Pb3Au2Zn2P4 (P-3m1)

Pb3Au2Zn2P4 was modelled from Ca3Ag2Zn2P4 (P-3m1; itself a constructed crystal) by replacing Ca by Pb, then replacing Ag by Au.

The geometry is from r2SCAN (VASP, 500 eV cutoff) under symmetry constraints. Values from PBEsol (Quantum ESPRESSO) and the machine-learned potential PET-OMat-S follow a separate relaxation.

Computing times, on virtual CPUs of a shared Intel Xeon server
Method | k-points | One run
r2SCAN (VASP) | 8×8×2 | not given
r2SCAN (GPAW) | 8×8×2 | 19 min on 8 CPUs
PBEsol (Quantum ESPRESSO) | 8×8×2 | not given
OFR2 (VASP) | 8×8×2 | not given
HSE06 (VASP) | 8×8×2 | not given
HSE12s (VASP) | 8×8×2 | not given
PET-OMat-S | n/a | under 1 s on 1 CPU
One run is the wall time to compute the 11-atom cell from scratch, at fixed geometry with those k-points, plus any analysis of its bands, orbitals and charges, which differs between methods. HSE06 (VASP) takes its exact exchange from every second k-point along each axis.

The formation energy's elemental references include orthorhombic P. The density of states is a broadened average over interpolated bands, and can be 20% or more from the value at the Fermi level itself.

The crystal is trigonal (P-3m1). Its primitive cell in JSON:
{"lattice_angstrom": [[4.148, 0.0, 0.0], [-2.074, 3.5923, 0.0], [0.0, 0.0, 16.0883]], "species": ["P", "P", "P", "P", "Pb", "Pb", "Pb", "Zn", "Zn", "Au", "Au"], "fractional": [[0.3333, 0.6667, 0.4016], [0.6667, 0.3333, 0.5984], [0.3333, 0.6667, 0.8524], [0.6667, 0.3333, 0.1476], [0.0, 0.0, 0.0], [0.0, 0.0, 0.2797], [0.0, 0.0, 0.7203], [0.3333, 0.6667, 0.5572], [0.6667, 0.3333, 0.4428], [0.3333, 0.6667, 0.1322], [0.6667, 0.3333, 0.8678]]}

At 0 K, PET-OMat-S finds no imaginary vibration in a supercell of 44 atoms.

Property | r2SCAN | PBEsol | PET-OMat-S
Formation energy (eV/atom) | −0.102 | −0.067 | −0.072
Volume per atom (Å³) | 21.79 | 21.13 | 22.20
Bulk modulus (GPa) | n/a | n/a | 65
Density of states within 0.4 eV of E_F (states/eV per atom) | 0.18 | 0.20 | n/a

It has no band gap in r2SCAN, and the states at the Fermi level are mainly P p, Pb p and Au d. It has none in HSE06 or HSE12s either.